Relaxed structures from a DFT study of an ordered monolayer of the sulfonic acid C8H18O3S (R-SO3H → RSO3* + H*, R = octyl, H* on a surface anion) on bare monoclinic WO3(001)

They can include metastable forms, forms that only their symmetry keeps from distorting, and reference structures, such as a clean host or a free molecule. Many lattices were held, and may come from another functional. Learned potentials proposed many of the starting structures, and made any amorphous part.

A slab (16 C, 36 H, 54 O, 2 S and 16 W atoms), relaxed in rev-vdW-DF2 with the first 32 atoms held:
124
Lattice="5.1873 5.2081 0 -5.2289 5.2081 0 0 0 48" pbc="T T F"
O -1.098 1.441 1.007
O -0.805 6.32 1
O -2.29 4.812 2.746
O 2.88 4.854 2.699
W -1.08 6.256 2.661
W 4.048 6.331 2.661
O -4.856 5.127 2.781
O -2.564 7.489 2.782
O 0.109 2.528 3.24
O 0.368 5.108 3.168
O 2.628 7.508 3.171
O 0.051 7.768 3.194
W 1.564 3.659 3.407
W -3.744 3.763 3.408
O 4.067 5.947 4.964
O -1.424 6.228 4.976
O 1.916 3.687 5.095
O -3.694 4.072 5.104
W -1.072 1.102 6.664
O 0.459 2.131 6.727
O -2.209 2.538 6.728
O 0.05 4.708 6.725
W -1.014 6.202 6.665
O 0.395 7.387 6.666
O 2.626 5.152 7.223
O -2.19 7.699 7.233
O -0.018 9.959 7.222
W 1.601 3.622 7.293
W -3.709 3.694 7.293
O -2.533 5.107 7.284
O -0.984 1.367 8.868
O -0.675 6.237 8.857
O 1.187 3.58 9.01
O 1.505 8.438 8.997
O 3.136 4.637 10.516
O -2.027 4.586 10.604
O -4.615 5.123 10.619
W 4.235 6.142 10.596
W -1.047 6.174 10.597
O -2.571 7.244 10.615
W 1.583 3.603 11.12
O 0.56 5.156 11.097
O 2.666 7.212 11.097
O 0.015 7.748 11.112
W 1.594 8.732 11.121
O 0.089 2.495 11.194
O 4.236 5.778 12.742
O 2.042 3.604 12.838
O -1.324 6.094 12.759
O -3.501 3.897 12.859
O 0.743 1.917 14.404
O 0.643 7.119 14.366
W -0.743 0.825 14.507
O -1.896 2.45 14.543
O 0.1 4.513 14.544
W -1.047 6.142 14.528
W 1.657 3.615 14.909
O -1.955 7.707 14.902
W 1.734 8.551 14.89
O 0.121 9.681 14.902
O -2.478 5.028 15.02
O 2.727 5.111 14.957
O -0.741 1.23 16.562
O -0.494 6.124 16.56
O 1.436 3.328 16.69
O 1.606 8.311 16.687
H 2.079 2.736 17.286
H 1.022 8.938 17.298
H -2.184 4.461 17.894
H 2.771 4.734 17.885
S -0.458 0.777 17.997
O -4.784 4.822 17.998
S -0.934 6.419 17.996
O -2.099 7.323 18.006
H -0.579 4.199 18.632
C -1.468 4.851 18.631
C 3.159 5.449 18.624
H 2.506 6.336 18.625
O 0.021 1.884 18.788
O 0.178 6.902 18.778
H 1.59 3.529 19.699
H 1.805 8.488 19.711
C 3.301 4.808 20.006
C -2.107 4.996 20.013
H -2.917 5.745 19.963
H -1.176 9.208 19.956
C -2.681 3.655 20.476
C 1.961 4.23 20.467
H 1.216 5.044 20.544
H -1.865 2.911 20.554
H -1.355 5.365 20.734
H 3.667 5.56 20.728
H 0.445 2.115 21.375
H 0.4 7.337 21.388
H -4.199 4.533 21.745
H -2.385 7.921 21.734
C 2.053 3.487 21.799
C -3.423 3.745 21.81
C 0.726 2.826 22.175
H -0.07 3.597 22.191
H 1.885 6.832 22.205
C 1.11 7.623 22.188
H -2.726 4.063 22.611
H 2.367 4.184 22.602
H 4.358 5.906 23.046
H -1.002 6.05 23.066
C 0.743 2.1 23.519
H -3.683 6.546 23.519
C 0.384 7.639 23.532
H -0.386 8.435 23.529
C -0.592 1.427 23.845
H -1.397 2.186 23.814
H 0.491 5.502 23.837
C -0.276 6.299 23.864
H 0.999 2.816 24.325
H 1.099 7.905 24.336
C -0.601 0.722 25.2
C -0.981 6.29 25.219
H -5.043 5.159 25.25
H -1.762 7.067 25.264
H -1.462 5.32 25.42
H 3.621 5.435 25.395
H -0.419 1.438 26.019
H -0.268 6.487 26.036

A slab (16 C, 36 H, 54 O, 2 S and 16 W atoms), relaxed in rev-vdW-DF2 with the first 32 atoms held:
124
Lattice="5.1873 5.2081 0 -5.2289 5.2081 0 0 0 48" pbc="T T F"
O -1.098 1.441 1.007
O -0.805 6.32 1
O -2.29 4.812 2.746
O 2.88 4.854 2.699
W -1.08 6.256 2.661
W 4.048 6.331 2.661
O -4.856 5.127 2.781
O -2.564 7.489 2.782
O 0.109 2.528 3.24
O 0.368 5.108 3.168
O 2.628 7.508 3.171
O 0.051 7.768 3.194
W 1.564 3.659 3.407
W -3.744 3.763 3.408
O 4.067 5.947 4.964
O -1.424 6.228 4.976
O 1.916 3.687 5.095
O -3.694 4.072 5.104
W -1.072 1.102 6.664
O 0.459 2.131 6.727
O -2.209 2.538 6.728
O 0.05 4.708 6.725
W -1.014 6.202 6.665
O 0.395 7.387 6.666
O 2.626 5.152 7.223
O -2.19 7.699 7.233
O -0.018 9.959 7.222
W 1.601 3.622 7.293
W -3.709 3.694 7.293
O -2.533 5.107 7.284
O -0.984 1.367 8.868
O -0.675 6.237 8.857
O 1.184 3.579 9.009
O 1.506 8.438 8.997
O 3.132 4.634 10.517
O -2.026 4.585 10.602
O -4.617 5.12 10.617
W 4.236 6.137 10.595
W -1.048 6.175 10.597
O -2.572 7.244 10.612
W 1.577 3.6 11.118
O 0.558 5.154 11.098
O 2.665 7.21 11.102
O 0.016 7.748 11.115
W 1.598 8.73 11.122
O 0.085 2.49 11.194
O 4.23 5.765 12.741
O 2.03 3.59 12.838
O -1.32 6.102 12.758
O -3.491 3.912 12.856
O 0.662 7.152 14.331
O 0.722 1.902 14.418
W -0.778 0.786 14.512
O -1.894 2.446 14.539
O 0.091 4.518 14.548
W -0.936 6.228 14.504
W -3.368 3.451 14.906
W 1.621 3.577 14.907
O 2.712 5.087 14.943
O -1.957 7.709 14.902
O 0.122 9.67 14.905
O -2.454 5.05 15.041
O -0.765 1.21 16.561
O -0.487 6.137 16.558
O 1.423 3.317 16.692
O 1.624 8.301 16.682
H 2.073 2.73 17.289
H 1.021 8.898 17.295
H -2.199 4.477 17.889
H 2.732 4.745 17.897
S -0.476 0.758 17.997
S -0.935 6.426 17.993
O -2.099 7.331 18.001
O 0.367 9.998 17.993
H -0.592 4.2 18.62
C -1.476 4.859 18.625
C 3.136 5.453 18.634
H 2.497 6.351 18.638
O 0.021 1.864 18.78
O 0.173 6.906 18.782
H 1.556 3.543 19.716
H 1.793 8.505 19.709
C 3.277 4.811 20.016
C -2.11 5.005 20.009
H -2.914 5.76 19.962
H -1.208 9.205 19.965
C -2.693 3.669 20.475
C 1.932 4.246 20.479
H -1.883 2.921 20.558
H 1.193 5.065 20.551
H -1.353 5.369 20.728
H 3.651 5.56 20.737
H 0.39 2.156 21.399
H 0.373 7.371 21.389
H -4.21 4.566 21.733
C 2.016 3.509 21.817
C -3.44 3.772 21.806
H -2.43 7.935 21.756
C 0.681 2.866 22.197
H -0.104 3.647 22.212
H 1.847 6.86 22.222
C 1.08 7.659 22.191
H -2.743 4.09 22.608
H 2.338 4.208 22.615
H 4.287 5.969 23.077
H -1.058 6.12 23.075
C 0.691 2.143 23.543
H -3.745 6.578 23.544
C 0.345 7.697 23.53
H -0.416 8.502 23.512
H -1.447 2.257 23.841
C -0.652 1.488 23.873
H 0.423 5.562 23.862
C -0.334 6.37 23.874
H 0.958 2.858 24.347
H 1.056 7.965 24.336
C -0.668 0.788 25.231
C -1.047 6.388 25.225
H -5.121 5.216 25.283
H -1.817 7.177 25.255
H -1.544 5.428 25.435
H 3.547 5.514 25.427
H -0.477 1.504 26.047
H -0.336 6.585 26.044

A slab (16 C, 36 H, 54 O, 2 S and 16 W atoms), relaxed in rev-vdW-DF2 with the first 32 atoms held:
124
Lattice="5.1873 5.2081 0 -5.2289 5.2081 0 0 0 48" pbc="T T F"
O -1.098 1.441 1.007
O -0.805 6.32 1
O -2.29 4.812 2.746
O 2.88 4.854 2.699
W -1.08 6.256 2.661
W 4.048 6.331 2.661
O -4.856 5.127 2.781
O -2.564 7.489 2.782
O 0.109 2.528 3.24
O 0.368 5.108 3.168
O 2.628 7.508 3.171
O 0.051 7.768 3.194
W 1.564 3.659 3.407
W -3.744 3.763 3.408
O 4.067 5.947 4.964
O -1.424 6.228 4.976
O 1.916 3.687 5.095
O -3.694 4.072 5.104
W -1.072 1.102 6.664
O 0.459 2.131 6.727
O -2.209 2.538 6.728
O 0.05 4.708 6.725
W -1.014 6.202 6.665
O 0.395 7.387 6.666
O 2.626 5.152 7.223
O -2.19 7.699 7.233
O -0.018 9.959 7.222
W 1.601 3.622 7.293
W -3.709 3.694 7.293
O -2.533 5.107 7.284
O -0.984 1.367 8.868
O -0.675 6.237 8.857
O 1.172 3.593 9.007
O 1.509 8.434 8.996
O 3.121 4.645 10.505
O -2.035 4.591 10.607
O -4.615 5.114 10.601
W 4.246 6.132 10.598
W -1.07 6.189 10.59
O -2.583 7.258 10.576
W 1.566 3.619 11.106
O 0.539 5.159 11.117
O 2.671 7.214 11.121
O 0.011 7.746 11.114
W 1.6 8.723 11.133
O 0.088 2.493 11.192
O 4.266 5.742 12.729
O -1.393 6.133 12.734
O 2.054 3.594 12.822
O -3.517 3.912 12.868
O 0.603 7.186 14.309
O 0.729 1.939 14.382
O -1.912 2.457 14.418
W -0.757 0.822 14.503
O 0.08 4.551 14.469
W -0.989 6.247 14.469
W -3.378 3.435 14.921
W 1.609 3.634 14.859
O 2.71 5.116 14.914
O -1.992 7.716 14.922
O 0.138 9.704 14.946
O -2.442 5.025 15.07
O -0.8 1.309 16.507
O -0.48 6.12 16.513
O 1.739 8.104 16.646
O 1.36 3.411 16.658
H 1.941 2.838 17.268
H 1.169 7.788 17.454
S -0.372 0.877 17.939
H 2.937 4.705 17.879
O -4.611 5.027 17.853
S -0.879 6.528 17.915
O -2.028 7.426 17.945
H -2.105 4.6 17.991
C 3.299 5.441 18.61
H 2.596 6.287 18.639
O 0.321 7.101 18.553
O -0.002 2.051 18.706
H -0.464 4.348 18.663
C -1.348 5.004 18.686
H 1.756 3.543 19.734
H -3.288 3.522 19.759
H -0.993 9.213 19.928
C 3.486 4.813 19.99
H -2.743 5.944 20.045
C -1.951 5.175 20.079
H -1.762 3.066 20.541
C -2.554 3.837 20.522
C 2.15 4.252 20.484
H 1.413 5.075 20.557
H 3.872 5.571 20.697
H -1.178 5.513 20.793
H 0.626 2.158 21.427
H 0.555 7.495 21.417
C 2.24 3.532 21.829
H -2.2 7.963 21.78
C -3.259 3.886 21.877
H -4.032 4.679 21.865
C 0.91 2.882 22.215
H 0.116 3.655 22.215
H 2.054 6.96 22.189
C 1.279 7.751 22.217
H 2.556 4.242 22.62
H -2.538 4.165 22.672
H -0.659 0.784 23.136
H -0.79 6.113 23.075
C 0.927 2.184 23.573
H -3.501 6.627 23.587
C 0.574 7.711 23.572
H -0.209 8.494 23.607
H 0.725 5.569 23.804
C -0.407 1.523 23.922
H -1.209 2.285 23.89
C -0.057 6.35 23.869
H 1.19 2.916 24.363
H 1.297 7.963 24.373
C -0.741 6.279 25.233
C -0.401 0.837 25.287
H -4.843 5.276 25.339
H -1.542 7.033 25.314
H -1.194 5.29 25.41
H 3.823 5.554 25.501
H -0.022 6.469 26.047
H -0.209 1.565 26.093

A slab (8 C, 18 H, 51 O, 1 S and 16 W atoms), relaxed in rev-vdW-DF2 with the first 32 atoms held:
94
Lattice="5.1873 5.2081 0 -5.2289 5.2081 0 0 0 48" pbc="T T F"
O -1.098 1.441 1.007
O -0.805 6.32 1
O -2.29 4.812 2.746
O 2.88 4.854 2.699
W -1.08 6.256 2.661
W 4.048 6.331 2.661
O -4.856 5.127 2.781
O -2.564 7.489 2.782
O 0.109 2.528 3.24
O 0.368 5.108 3.168
O 2.628 7.508 3.171
O 0.051 7.768 3.194
W 1.564 3.659 3.407
W -3.744 3.763 3.408
O 4.067 5.947 4.964
O -1.424 6.228 4.976
O 1.916 3.687 5.095
O -3.694 4.072 5.104
W -1.072 1.102 6.664
O 0.459 2.131 6.727
O -2.209 2.538 6.728
O 0.05 4.708 6.725
W -1.014 6.202 6.665
O 0.395 7.387 6.666
O 2.626 5.152 7.223
O -2.19 7.699 7.233
O -0.018 9.959 7.222
W 1.601 3.622 7.293
W -3.709 3.694 7.293
O -2.533 5.107 7.284
O -0.984 1.367 8.868
O -0.675 6.237 8.857
O 1.198 3.578 9.014
O 1.516 8.448 8.998
O 3.116 4.646 10.549
O -2.029 4.606 10.649
O -4.628 5.111 10.622
W 4.231 6.136 10.577
W -1.023 6.189 10.596
O -2.554 7.256 10.64
O 0.545 5.14 11.138
O 2.692 7.222 11.137
O 0.032 7.734 11.124
O 0.093 2.466 11.218
W 1.58 3.584 11.182
W 1.615 8.748 11.177
O 4.254 5.692 12.729
O -1.348 6.124 12.795
O 2.014 3.561 12.899
O -3.533 3.902 12.902
W 4.295 6.058 14.44
O 0.163 4.571 14.521
W -0.952 6.092 14.515
O 0.543 7.233 14.493
O 0.609 1.941 14.646
O -1.98 2.371 14.619
W 1.686 3.522 15.113
O -2.411 4.992 15.124
O 2.772 5.074 15.089
O -2.033 7.605 15.075
W 1.658 8.676 15.148
O 0.101 9.822 15.142
O -0.468 6.043 16.703
O 1.302 3.529 16.818
O 1.705 8.268 16.821
H -3.48 6.11 17.386
H 0.91 4.473 17.969
H -2.034 4.241 18.184
S -0.541 6.066 18.172
H -0.84 1.421 18.286
C -3.262 6.057 18.466
C -2.01 5.213 18.703
O 0.634 5.165 18.681
H -3.061 7.088 18.804
O -0.461 7.342 18.814
H 0.409 9.74 18.811
C -4.461 5.499 19.238
C -0.409 1.269 19.297
H -0.031 2.258 19.623
H 2.133 7.426 19.693
H -1.839 5.039 19.779
H 3.168 5.132 19.86
H -4.142 5.287 20.276
C 3.686 6.019 20.269
C 2.665 7.106 20.607
H -1.978 2.788 20.985
H 4.17 5.685 21.207
H 0.102 8.134 21.202
H 1.08 5.804 21.278
C 1.649 6.669 21.664
C 0.685 7.785 22.068
H 1.234 8.65 22.478
H 2.193 6.306 22.555
H -0.023 7.448 22.841

A slab (8 C, 18 H, 51 O, 1 S and 16 W atoms), relaxed in rev-vdW-DF2 with the first 32 atoms held:
94
Lattice="5.1873 5.2081 0 -5.2289 5.2081 0 0 0 48" pbc="T T F"
O -1.098 1.441 1.007
O -0.805 6.32 1
O -2.29 4.812 2.746
O 2.88 4.854 2.699
W -1.08 6.256 2.661
W 4.048 6.331 2.661
O -4.856 5.127 2.781
O -2.564 7.489 2.782
O 0.109 2.528 3.24
O 0.368 5.108 3.168
O 2.628 7.508 3.171
O 0.051 7.768 3.194
W 1.564 3.659 3.407
W -3.744 3.763 3.408
O 4.067 5.947 4.964
O -1.424 6.228 4.976
O 1.916 3.687 5.095
O -3.694 4.072 5.104
W -1.072 1.102 6.664
O 0.459 2.131 6.727
O -2.209 2.538 6.728
O 0.05 4.708 6.725
W -1.014 6.202 6.665
O 0.395 7.387 6.666
O 2.626 5.152 7.223
O -2.19 7.699 7.233
O -0.018 9.959 7.222
W 1.601 3.622 7.293
W -3.709 3.694 7.293
O -2.533 5.107 7.284
O -0.984 1.367 8.868
O -0.675 6.237 8.857
O 1.199 3.588 9.014
O 1.502 8.459 9.001
O -2.047 4.612 10.638
O 3.115 4.654 10.569
W -1.042 6.188 10.582
W 4.217 6.159 10.592
O -2.565 7.266 10.634
O -4.642 5.124 10.665
O 0.533 5.153 11.131
O 2.671 7.228 11.116
O 0.015 7.739 11.131
O 0.08 2.487 11.21
W 1.575 3.601 11.181
W 1.588 8.754 11.184
O 4.205 5.774 12.79
O -1.385 6.118 12.753
O 1.985 3.578 12.902
O -3.518 3.881 12.912
W -0.992 6.118 14.457
W 4.297 6.065 14.528
O 0.63 1.965 14.56
O -2.007 2.405 14.621
O 0.531 7.174 14.62
O 0.11 4.592 14.654
O 0.122 9.775 15.025
W 1.652 3.512 15.134
O 2.738 5.041 15.073
O -2.009 7.599 15.097
W -3.49 3.475 15.17
O -2.388 5.035 15.206
O -0.783 1.224 16.742
O 1.315 3.414 16.845
O 1.672 8.359 16.86
H -1.061 8.631 17.508
H 0.537 2.77 18.009
S -0.915 1.168 18.206
H -4.364 4.837 18.337
H -1.589 6.081 18.382
C -1.031 8.871 18.585
O -0.018 2.328 18.757
O 2.956 6.473 18.759
C -0.167 10.11 18.816
H 3.164 3.886 18.899
H 0.488 7.373 19.002
C -1.462 6.491 19.406
C -0.499 7.68 19.388
H -2.35 3.812 19.708
H -2.463 6.846 19.721
H -0.031 10.311 19.892
H -0.086 4.907 19.959
C -0.999 5.386 20.36
H -0.338 8.006 20.433
C -2.06 4.323 20.645
H -2.972 4.824 21.027
H 2.173 6.916 21.136
H -0.716 2.759 21.28
H -0.701 5.853 21.319
C -1.606 3.283 21.672
C 2.494 7.477 22.026
H 1.606 7.982 22.445
H -1.274 3.807 22.588
H 2.846 6.753 22.777

A slab (8 C, 18 H, 51 O, 1 S and 16 W atoms), relaxed in rev-vdW-DF2 with the first 32 atoms held:
94
Lattice="5.1873 5.2081 0 -5.2289 5.2081 0 0 0 48" pbc="T T F"
O -1.098 1.441 1.007
O -0.805 6.32 1
O -2.29 4.812 2.746
O 2.88 4.854 2.699
W -1.08 6.256 2.661
W 4.048 6.331 2.661
O -4.856 5.127 2.781
O -2.564 7.489 2.782
O 0.109 2.528 3.24
O 0.368 5.108 3.168
O 2.628 7.508 3.171
O 0.051 7.768 3.194
W 1.564 3.659 3.407
W -3.744 3.763 3.408
O 4.067 5.947 4.964
O -1.424 6.228 4.976
O 1.916 3.687 5.095
O -3.694 4.072 5.104
W -1.072 1.102 6.664
O 0.459 2.131 6.727
O -2.209 2.538 6.728
O 0.05 4.708 6.725
W -1.014 6.202 6.665
O 0.395 7.387 6.666
O 2.626 5.152 7.223
O -2.19 7.699 7.233
O -0.018 9.959 7.222
W 1.601 3.622 7.293
W -3.709 3.694 7.293
O -2.533 5.107 7.284
O -0.984 1.367 8.868
O -0.675 6.237 8.857
O 1.199 3.589 9.014
O 1.501 8.457 9.001
O -2.049 4.612 10.635
O 3.112 4.656 10.568
W -1.044 6.186 10.582
W 4.215 6.159 10.593
O -2.565 7.267 10.631
O -4.643 5.124 10.659
O 0.531 5.152 11.132
O 2.671 7.232 11.121
O 0.014 7.738 11.134
O 0.08 2.486 11.212
W 1.575 3.601 11.181
W 1.585 8.755 11.183
O 4.208 5.768 12.789
O -1.393 6.114 12.75
O 1.987 3.577 12.901
O -3.526 3.895 12.91
W -0.993 6.113 14.453
W 4.292 6.072 14.526
O 0.626 1.967 14.555
O -2.014 2.406 14.599
O 0.11 4.592 14.645
O 0.525 7.178 14.606
O 0.118 9.781 15.036
W 1.656 3.51 15.13
O 2.734 5.042 15.07
O -2.011 7.597 15.099
O -2.389 5.034 15.207
W 1.69 8.686 15.164
O -0.806 1.245 16.735
O 1.312 3.415 16.84
O 1.675 8.342 16.85
H -1.041 8.63 17.471
H 0.54 2.772 18.001
S -0.915 1.172 18.201
H -4.357 4.847 18.295
H -1.575 6.078 18.35
C -1.017 8.869 18.547
O -0.013 2.328 18.751
O 2.965 6.47 18.775
C -0.155 10.11 18.784
H 3.176 3.883 18.856
H 0.5 7.372 18.975
C -1.451 6.491 19.373
C -0.488 7.68 19.355
H -2.353 3.817 19.696
H -2.453 6.848 19.683
H -0.084 4.901 19.935
H -0.009 10.299 19.861
C -0.993 5.389 20.333
H -0.332 8.009 20.4
C -2.062 4.337 20.628
H -2.971 4.851 21
H 2.134 6.953 21.151
H -0.739 2.763 21.286
H -0.692 5.861 21.288
C -1.622 3.306 21.669
C 2.462 7.52 22.035
H 1.583 8.044 22.446
H -1.284 3.838 22.578
H 2.803 6.8 22.795
